Relaxed structures: Pm-3m KMgF3(100) on Fd-3m Ge(100)

5 cells of KMgF3(100) on 5 of Ge(100), with [01-2] along [01-3]; the film is strained by +1.3% and +1.3% in the plane and −0.5% along its normal. The learned potential PET-MAD placed the film on the substrate, for up to three pairs of terminations. DFT then relaxed up to 6 Å on each side of the interface, with the rest of the substrate held and the rest of the film rigid, and the same atoms of each slab alone.

The interface (75 F, 80 Ge, 10 H, 25 K and 25 Mg atoms), relaxed in r2SCAN+rVV10:
215
Lattice="4.0008 8.0016 0 -8.0016 4.0008 0 0 0 56" pbc="T T F"
H -2.807 2.016 6.683
H -1.188 2.007 6.688
H -6.807 6.016 6.683
H -5.189 6.008 6.688
H -2.807 6.016 6.683
H -1.188 6.008 6.688
H 1.194 6.016 6.683
H 2.812 6.008 6.688
H -2.807 10.017 6.683
H -1.188 10.009 6.688
Ge -3.996 2.009 7.627
Ge 0.005 2.009 7.627
Ge -3.996 6.01 7.627
Ge 0.005 6.01 7.627
Ge -3.996 10.011 7.627
Ge 0.003 0.008 9.005
Ge -3.997 4.009 9.005
Ge 0.003 4.009 9.005
Ge -3.997 8.01 9.005
Ge 0.003 8.01 9.005
Ge -5.998 4.005 10.414
Ge -1.997 4.005 10.414
Ge 2.004 4.005 10.414
Ge -1.997 8.006 10.414
Ge 2.004 8.006 10.414
Ge -1.999 2.005 11.835
Ge -6 6.005 11.835
Ge -1.999 6.005 11.835
Ge 2.001 6.005 11.835
Ge -2 10.006 11.835
Ge -4.001 2 13.251
Ge 0 2 13.251
Ge -4.001 6.001 13.251
Ge 0 6.001 13.251
Ge -4.001 10.002 13.251
Ge 0 0 14.666
Ge -4.001 4.001 14.666
Ge 0 4.001 14.666
Ge -4.001 8.002 14.666
Ge 0 8.002 14.666
Ge -6.001 4.001 16.08
Ge -2 4.001 16.08
Ge 2 4.001 16.08
Ge -2 8.002 16.08
Ge 2 8.002 16.08
Ge -2 2 17.495
Ge -6.001 6.001 17.495
Ge -2 6.001 17.495
Ge 2 6.001 17.495
Ge -2 10.002 17.495
Ge -4.001 2 18.909
Ge 0 2 18.909
Ge -4.001 6.001 18.909
Ge 0 6.001 18.909
Ge -4.001 10.002 18.909
Ge 0 0 20.324
Ge -4.001 4.001 20.324
Ge 0 4.001 20.324
Ge -4.001 8.002 20.324
Ge 0 8.002 20.324
Ge -6.001 4.001 21.738
Ge -2 4.001 21.738
Ge 2 4.001 21.738
Ge -2 8.002 21.738
Ge 2 8.002 21.738
Ge -2 2 23.153
Ge -6.001 6.001 23.153
Ge -2 6.001 23.153
Ge 2 6.001 23.153
Ge -2 10.002 23.153
Ge 0.005 1.955 24.551
Ge -4 2.079 24.565
Ge -3.997 6.027 24.618
Ge -0.008 6.045 24.551
Ge -4.005 9.897 24.559
Ge 0.056 4.001 25.888
Ge 0.013 8.098 25.946
Ge -3.977 11.896 25.909
Ge -4.001 4.031 26.076
Ge -4.013 7.98 26.123
Ge -1.909 4.058 27.44
Ge 2.005 7.883 27.357
Ge -6.095 3.997 27.454
Ge 1.908 4.033 27.483
Ge -1.94 8.124 27.512
Ge -0.981 1.946 28.216
Ge -0.982 6.072 28.571
Ge -1.167 10.12 28.716
Ge -6.582 5.994 28.835
Ge 1.566 6.029 28.953
F -1.734 5.87 30.351
Mg -4.2 2.225 31.534
F -2.589 3.441 31.544
Mg -6.585 5.401 31.549
F 0.955 8.639 31.533
F -1.86 8.914 31.465
F -0.236 0.236 31.551
F -5.426 3.776 31.582
Mg -0.931 4.519 31.609
F -4.823 6.586 31.593
Mg 2.133 7.056 31.595
Mg -3.542 7.999 31.638
F 0.254 3.027 31.691
F -4.667 9.487 31.715
F 0.523 5.828 31.833
K -1.42 1.807 33.478
F -4.239 2.204 33.522
F -1.19 4.72 33.528
K -3.875 4.967 33.537
F -6.58 5.415 33.537
F -3.303 7.747 33.527
K -3.023 10.696 33.504
K 1.771 4.232 33.557
F 2.183 7.114 33.57
K -0.57 7.481 33.56
F -0.216 0.243 35.529
Mg -4.227 2.233 35.508
F 0.165 3.048 35.471
F -2.633 3.43 35.514
F -5.422 3.838 35.516
Mg -1.046 4.645 35.506
Mg -6.626 5.442 35.505
F 0.575 5.83 35.498
F -5.024 6.647 35.505
Mg 2.182 7.044 35.514
Mg -3.412 7.832 35.514
F 0.97 8.639 35.535
F -1.828 9.044 35.515
F -4.616 9.431 35.477
F -2.227 6.241 35.56
K -1.426 1.839 37.481
F -4.226 2.239 37.481
K 1.775 4.239 37.481
F -1.026 4.639 37.481
K -3.826 5.039 37.481
F -6.627 5.439 37.481
F 2.175 7.04 37.481
K -0.626 7.44 37.481
F -3.426 7.84 37.481
K -3.026 10.64 37.481
F -0.226 0.238 39.447
Mg -4.226 2.239 39.447
F 0.175 3.039 39.447
F -2.626 3.439 39.447
F -5.427 3.839 39.447
Mg -1.026 4.639 39.447
Mg -6.627 5.439 39.447
F 0.575 5.84 39.447
F -2.226 6.24 39.447
F -5.026 6.64 39.447
Mg 2.175 7.04 39.447
Mg -3.426 7.84 39.447
F 0.975 8.64 39.447
F -1.826 9.04 39.447
F -4.626 9.44 39.447
K -1.426 1.839 41.412
F -4.226 2.239 41.412
K 1.775 4.239 41.412
F -1.026 4.639 41.412
K -3.826 5.039 41.412
F -6.627 5.439 41.412
F 2.175 7.04 41.412
K -0.626 7.44 41.412
F -3.426 7.84 41.412
K -3.026 10.64 41.412
F -0.226 0.238 43.378
Mg -4.226 2.239 43.378
F 0.175 3.039 43.378
F -2.626 3.439 43.378
F -5.427 3.839 43.378
Mg -1.026 4.639 43.378
Mg -6.627 5.439 43.378
F 0.575 5.84 43.378
F -2.226 6.24 43.378
F -5.026 6.64 43.378
Mg 2.175 7.04 43.378
Mg -3.426 7.84 43.378
F 0.975 8.64 43.378
F -1.826 9.04 43.378
F -4.626 9.44 43.378
K -1.428 1.837 45.336
K 1.773 4.237 45.336
K -3.828 5.037 45.336
K -0.627 7.438 45.336
K -3.028 10.638 45.336
F -4.227 2.24 45.351
F -1.027 4.64 45.351
F -6.628 5.441 45.351
F 2.174 7.041 45.351
F -3.427 7.841 45.351
F -0.225 0.238 47.312
Mg -4.228 2.239 47.331
F 0.175 3.04 47.314
F -2.626 3.439 47.312
F -5.427 3.84 47.314
Mg -1.027 4.639 47.331
Mg -6.629 5.44 47.331
F 0.575 5.84 47.312
F -2.226 6.241 47.314
F -5.026 6.64 47.312
Mg 2.173 7.04 47.331
Mg -3.428 7.84 47.331
F 0.975 8.641 47.314
F -1.826 9.04 47.312
F -4.626 9.441 47.314
K -1.424 1.84 49.205
K 1.776 4.241 49.205
K -3.825 5.041 49.205
K -0.624 7.441 49.205
K -3.025 10.642 49.205
F -4.229 2.241 49.295
F -1.028 4.641 49.295
F -6.629 5.442 49.295
F 2.172 7.042 49.295
F -3.429 7.842 49.295

The strained slab of Pm-3m KMgF3(100) alone (75 F, 25 K and 25 Mg atoms), relaxed in r2SCAN+rVV10:
125
Lattice="4.0008 8.0016 0 -8.0016 4.0008 0 0 0 32" pbc="T T F"
F -0.227 0.246 7.11
F 0.173 3.045 7.108
F -2.627 3.447 7.11
F -5.429 3.845 7.108
F 0.573 5.847 7.11
F -2.228 6.245 7.108
F -5.028 6.647 7.11
F 0.973 8.646 7.108
F -1.827 9.048 7.11
F -4.628 9.446 7.108
Mg -4.226 2.246 7.216
Mg -1.026 4.646 7.216
Mg -6.627 5.446 7.216
Mg 2.175 7.047 7.216
Mg -3.426 7.847 7.216
K -1.425 1.846 9.084
F -4.227 2.245 9.143
K 1.776 4.247 9.084
F -1.026 4.646 9.143
K -3.825 5.047 9.084
F -6.628 5.446 9.143
F 2.174 7.046 9.143
K -0.625 7.447 9.084
F -3.427 7.846 9.143
K -3.025 10.648 9.084
F -0.226 0.244 11.104
Mg -4.226 2.245 11.111
F 0.174 3.044 11.103
F -2.626 3.445 11.104
F -5.427 3.844 11.103
Mg -1.025 4.645 11.111
Mg -6.626 5.446 11.111
F 0.575 5.845 11.104
F -2.227 6.245 11.103
F -5.026 6.646 11.104
Mg 2.176 7.046 11.111
Mg -3.426 7.846 11.111
F 0.974 8.645 11.103
F -1.826 9.046 11.104
F -4.627 9.445 11.103
K -1.425 1.845 13.078
F -4.226 2.245 13.078
K 1.776 4.245 13.078
F -1.025 4.646 13.078
K -3.825 5.046 13.078
F -6.626 5.446 13.078
F 2.176 7.046 13.078
K -0.625 7.446 13.078
F -3.425 7.846 13.078
K -3.025 10.647 13.078
F -0.225 0.245 15.044
Mg -4.226 2.245 15.044
F 0.175 3.045 15.044
F -2.625 3.445 15.044
F -5.426 3.845 15.044
Mg -1.025 4.646 15.044
Mg -6.626 5.446 15.044
F 0.575 5.846 15.044
F -2.225 6.246 15.044
F -5.026 6.646 15.044
Mg 2.176 7.046 15.044
Mg -3.425 7.846 15.044
F 0.976 8.646 15.044
F -1.825 9.046 15.044
F -4.626 9.447 15.044
K -1.425 1.845 17.009
F -4.226 2.245 17.009
K 1.776 4.245 17.009
F -1.025 4.646 17.009
K -3.825 5.046 17.009
F -6.626 5.446 17.009
F 2.176 7.046 17.009
K -0.625 7.446 17.009
F -3.425 7.846 17.009
K -3.025 10.647 17.009
F -0.225 0.245 18.975
Mg -4.226 2.245 18.975
F 0.175 3.045 18.975
F -2.625 3.445 18.975
F -5.426 3.845 18.975
Mg -1.025 4.646 18.975
Mg -6.626 5.446 18.975
F 0.575 5.846 18.975
F -2.225 6.246 18.975
F -5.026 6.646 18.975
Mg 2.176 7.046 18.975
Mg -3.425 7.846 18.975
F 0.976 8.646 18.975
F -1.825 9.046 18.975
F -4.626 9.447 18.975
K -1.427 1.843 20.933
F -4.226 2.246 20.948
K 1.774 4.243 20.933
F -1.026 4.647 20.948
K -3.827 5.044 20.933
F -6.627 5.447 20.948
F 2.175 7.047 20.948
K -0.627 7.444 20.933
F -3.426 7.847 20.948
K -3.027 10.645 20.933
F -0.225 0.245 22.909
Mg -4.227 2.245 22.928
F 0.175 3.046 22.911
F -2.625 3.445 22.909
F -5.426 3.847 22.911
Mg -1.027 4.646 22.928
Mg -6.628 5.446 22.928
F 0.576 5.846 22.909
F -2.225 6.247 22.911
F -5.025 6.646 22.909
Mg 2.174 7.046 22.928
Mg -3.427 7.846 22.928
F 0.976 8.648 22.911
F -1.825 9.046 22.909
F -4.625 9.448 22.911
K -1.424 1.847 24.802
K 1.777 4.247 24.802
K -3.824 5.047 24.802
K -0.623 7.448 24.802
K -3.024 10.648 24.802
F -4.228 2.247 24.892
F -1.027 4.648 24.892
F -6.628 5.448 24.892
F 2.173 7.048 24.892
F -3.428 7.848 24.892

The interface (75 F, 80 Ge, 10 H, 25 K and 25 Mg atoms), relaxed in r2SCAN+rVV10:
215
Lattice="4.0008 8.0016 0 -8.0016 4.0008 0 0 0 56" pbc="T T F"
H -2.807 2.016 6.538
H -1.188 2.007 6.543
H -6.807 6.016 6.538
H -5.189 6.008 6.543
H -2.807 6.016 6.538
H -1.188 6.008 6.543
H 1.194 6.016 6.538
H 2.812 6.008 6.543
H -2.807 10.017 6.538
H -1.188 10.009 6.543
Ge -3.996 2.009 7.483
Ge 0.005 2.009 7.483
Ge -3.996 6.01 7.483
Ge 0.005 6.01 7.483
Ge -3.996 10.011 7.483
Ge 0.003 0.008 8.86
Ge -3.997 4.009 8.86
Ge 0.003 4.009 8.86
Ge -3.997 8.01 8.86
Ge 0.003 8.01 8.86
Ge -5.998 4.005 10.269
Ge -1.997 4.005 10.269
Ge 2.004 4.005 10.269
Ge -1.997 8.006 10.269
Ge 2.004 8.006 10.269
Ge -1.999 2.005 11.69
Ge -6 6.005 11.69
Ge -1.999 6.005 11.69
Ge 2.001 6.005 11.69
Ge -2 10.006 11.69
Ge -4.001 2 13.107
Ge 0 2 13.107
Ge -4.001 6.001 13.107
Ge 0 6.001 13.107
Ge -4.001 10.002 13.107
Ge 0 0 14.521
Ge -4.001 4.001 14.521
Ge 0 4.001 14.521
Ge -4.001 8.002 14.521
Ge 0 8.002 14.521
Ge -6.001 4.001 15.936
Ge -2 4.001 15.936
Ge 2 4.001 15.936
Ge -2 8.002 15.936
Ge 2 8.002 15.936
Ge -2 2 17.35
Ge -6.001 6.001 17.35
Ge -2 6.001 17.35
Ge 2 6.001 17.35
Ge -2 10.002 17.35
Ge -4.001 2 18.765
Ge 0 2 18.765
Ge -4.001 6.001 18.765
Ge 0 6.001 18.765
Ge -4.001 10.002 18.765
Ge 0 0 20.179
Ge -4.001 4.001 20.179
Ge 0 4.001 20.179
Ge -4.001 8.002 20.179
Ge 0 8.002 20.179
Ge -6.001 4.001 21.594
Ge -2 4.001 21.594
Ge 2 4.001 21.594
Ge -2 8.002 21.594
Ge 2 8.002 21.594
Ge -2 2 23.008
Ge -6.001 6.001 23.008
Ge -2 6.001 23.008
Ge 2 6.001 23.008
Ge -2 10.002 23.008
Ge -0.009 1.943 24.412
Ge -4.008 2.074 24.416
Ge 0.007 6.079 24.409
Ge -3.989 9.921 24.419
Ge -3.996 5.999 24.476
Ge 0.001 4.015 25.716
Ge 3.938 7.899 25.82
Ge 0.042 8.108 25.834
Ge -3.991 4.023 25.939
Ge -3.997 7.978 25.958
Ge -6.038 3.898 27.338
Ge -1.912 3.889 27.293
Ge 1.919 4.143 27.291
Ge 1.992 8.002 27.31
Ge -1.915 8.13 27.373
Ge 0.962 2.022 28.067
Ge -0.977 5.992 28.169
Ge -2.834 10.022 28.742
Ge -1.419 1.95 28.796
Ge 1.485 6.055 28.844
F -2.469 5.013 31.639
F -1.707 10.562 31.575
F -0.007 1.777 31.672
K -5.272 5.404 31.725
K 3.452 6.998 31.737
F 0.666 7.427 31.67
K -2.1 7.761 31.736
F -4.891 8.137 31.661
K -2.908 2.182 31.779
K 0.315 4.551 31.76
Mg -0.076 1.778 33.62
F -1.29 3.378 33.634
F -4.099 3.785 33.6
F -6.885 4.173 33.63
Mg -2.486 4.984 33.605
F 1.908 5.787 33.633
F -3.684 6.581 33.65
Mg 0.701 7.389 33.617
Mg -4.888 8.183 33.612
F 2.312 8.588 33.641
F -0.505 8.993 33.642
F -3.293 9.388 33.616
Mg -1.701 10.583 33.586
F -0.89 6.181 33.654
F -6.484 6.983 33.673
F -0.088 1.777 35.599
K -2.892 2.186 35.608
K 0.313 4.585 35.609
F -2.495 4.972 35.593
K -5.286 5.381 35.606
F 0.711 7.39 35.597
K -2.091 7.788 35.608
F -4.88 8.196 35.597
F -1.689 10.589 35.587
K -4.487 10.984 35.605
Mg -0.088 1.784 37.566
F -1.288 3.384 37.566
F -4.089 3.784 37.566
F -6.889 4.184 37.566
Mg -2.488 4.985 37.566
F 1.913 5.785 37.566
F -0.888 6.185 37.566
F -3.689 6.585 37.566
F -6.489 6.985 37.566
Mg 0.712 7.385 37.566
Mg -4.889 8.185 37.566
F 2.313 8.585 37.566
F -0.488 8.986 37.566
F -3.289 9.386 37.566
Mg -1.688 10.586 37.566
F -0.088 1.784 39.532
K -2.889 2.184 39.532
K 0.312 4.585 39.532
F -2.488 4.985 39.532
K -5.289 5.385 39.532
F 0.712 7.385 39.532
K -2.088 7.785 39.532
F -4.889 8.185 39.532
F -1.688 10.586 39.532
K -4.489 10.986 39.532
Mg -0.088 1.784 41.498
F -1.288 3.384 41.498
F -4.089 3.784 41.498
F -6.889 4.184 41.498
Mg -2.488 4.985 41.498
F 1.913 5.785 41.498
F -0.888 6.185 41.498
F -3.689 6.585 41.498
F -6.489 6.985 41.498
Mg 0.712 7.385 41.498
Mg -4.889 8.185 41.498
F 2.313 8.585 41.498
F -0.488 8.986 41.498
F -3.289 9.386 41.498
Mg -1.688 10.586 41.498
F -0.088 1.784 43.463
K -2.889 2.184 43.463
K 0.312 4.585 43.463
F -2.488 4.985 43.463
K -5.289 5.385 43.463
F 0.712 7.385 43.463
K -2.088 7.785 43.463
F -4.889 8.185 43.463
F -1.688 10.586 43.463
K -4.489 10.986 43.463
Mg -0.087 1.785 45.43
F -1.291 3.382 45.438
F -4.091 3.784 45.438
F -6.892 4.182 45.438
Mg -2.488 4.986 45.43
F 1.91 5.783 45.438
F -0.891 6.185 45.438
F -3.691 6.583 45.438
F -6.492 6.985 45.438
Mg 0.713 7.386 45.43
Mg -4.888 8.186 45.43
F 2.31 8.585 45.438
F -0.491 8.983 45.438
F -3.291 9.385 45.438
Mg -1.688 10.587 45.43
F -0.089 1.784 47.399
F -2.489 4.985 47.399
F 0.711 7.385 47.399
F -4.89 8.185 47.399
F -1.689 10.586 47.399
K -2.89 2.185 47.457
K 0.31 4.585 47.457
K -5.291 5.385 47.457
K -2.09 7.786 47.457
K -4.491 10.986 47.457
Mg -0.09 1.784 49.327
Mg -2.491 4.985 49.327
Mg 0.71 7.385 49.327
Mg -4.891 8.186 49.327
Mg -1.69 10.586 49.327
F -1.292 3.384 49.435
F -4.093 3.784 49.43
F -6.893 4.184 49.435
F 1.909 5.785 49.435
F -0.892 6.184 49.43
F -3.692 6.585 49.435
F -6.494 6.984 49.43
F 2.308 8.585 49.43
F -0.491 8.986 49.435
F -3.293 9.385 49.43

The strained slab of Pm-3m KMgF3(100) alone (75 F, 25 K and 25 Mg atoms), relaxed in r2SCAN+rVV10:
125
Lattice="4.0008 8.0016 0 -8.0016 4.0008 0 0 0 32" pbc="T T F"
F -0.082 1.795 7.109
F -2.483 4.995 7.109
F 0.717 7.396 7.109
F -4.883 8.196 7.109
F -1.683 10.597 7.109
K -2.881 2.195 7.199
K 0.319 4.596 7.199
K -5.282 5.396 7.199
K -2.081 7.796 7.199
K -4.482 10.997 7.199
Mg -0.082 1.795 9.067
F -1.282 3.395 9.093
F -4.083 3.795 9.093
F -6.883 4.195 9.093
Mg -2.482 4.995 9.067
F 1.918 5.795 9.093
F -0.882 6.195 9.093
F -3.683 6.595 9.093
F -6.483 6.995 9.093
Mg 0.718 7.396 9.067
Mg -4.883 8.196 9.067
F 2.319 8.596 9.093
F -0.482 8.996 9.093
F -3.282 9.396 9.093
Mg -1.682 10.597 9.067
F -0.082 1.795 11.052
K -2.881 2.195 11.066
K 0.319 4.596 11.066
F -2.482 4.995 11.052
K -5.282 5.396 11.066
F 0.718 7.396 11.052
K -2.081 7.796 11.066
F -4.883 8.196 11.052
F -1.682 10.596 11.052
K -4.482 10.997 11.066
Mg -0.081 1.794 13.025
F -1.281 3.395 13.025
F -4.082 3.795 13.025
F -6.883 4.195 13.025
Mg -2.482 4.995 13.025
F 1.919 5.795 13.025
F -0.881 6.195 13.025
F -3.682 6.595 13.025
F -6.482 6.996 13.025
Mg 0.719 7.396 13.025
Mg -4.882 8.196 13.025
F 2.319 8.596 13.025
F -0.481 8.996 13.025
F -3.282 9.396 13.025
Mg -1.681 10.596 13.025
F -0.081 1.794 14.991
K -2.882 2.195 14.991
K 0.319 4.595 14.991
F -2.482 4.995 14.991
K -5.282 5.395 14.991
F 0.719 7.396 14.991
K -2.082 7.796 14.991
F -4.882 8.196 14.991
F -1.681 10.596 14.991
K -4.482 10.996 14.991
Mg -0.081 1.794 16.956
F -1.281 3.395 16.956
F -4.082 3.795 16.956
F -6.883 4.195 16.956
Mg -2.482 4.995 16.956
F 1.919 5.795 16.956
F -0.881 6.195 16.956
F -3.682 6.595 16.956
F -6.482 6.996 16.956
Mg 0.719 7.396 16.956
Mg -4.882 8.196 16.956
F 2.319 8.596 16.956
F -0.481 8.996 16.956
F -3.282 9.396 16.956
Mg -1.681 10.596 16.956
F -0.081 1.794 18.922
K -2.882 2.195 18.922
K 0.319 4.595 18.922
F -2.482 4.995 18.922
K -5.282 5.395 18.922
F 0.719 7.396 18.922
K -2.082 7.796 18.922
F -4.882 8.196 18.922
F -1.681 10.596 18.922
K -4.482 10.996 18.922
Mg -0.081 1.795 20.888
F -1.284 3.393 20.897
F -4.085 3.795 20.897
F -6.885 4.193 20.897
Mg -2.481 4.996 20.888
F 1.916 5.793 20.897
F -0.884 6.195 20.897
F -3.685 6.593 20.897
F -6.485 6.995 20.897
Mg 0.72 7.397 20.888
Mg -4.882 8.197 20.888
F 2.317 8.596 20.897
F -0.484 8.994 20.897
F -3.284 9.396 20.897
Mg -1.681 10.597 20.888
F -0.082 1.794 22.857
K -2.884 2.195 22.916
K 0.317 4.596 22.916
F -2.482 4.995 22.857
K -5.284 5.396 22.916
F 0.718 7.396 22.857
K -2.084 7.796 22.916
F -4.883 8.196 22.857
F -1.682 10.596 22.857
K -4.484 10.997 22.916
Mg -0.084 1.795 24.786
Mg -2.484 4.996 24.786
Mg 0.717 7.396 24.786
Mg -4.885 8.196 24.786
Mg -1.684 10.597 24.786
F -1.285 3.395 24.894
F -4.086 3.794 24.889
F -6.886 4.195 24.894
F 1.916 5.795 24.894
F -0.886 6.195 24.889
F -3.686 6.596 24.894
F -6.487 6.995 24.889
F 2.315 8.595 24.889
F -0.485 8.996 24.894
F -3.286 9.395 24.889
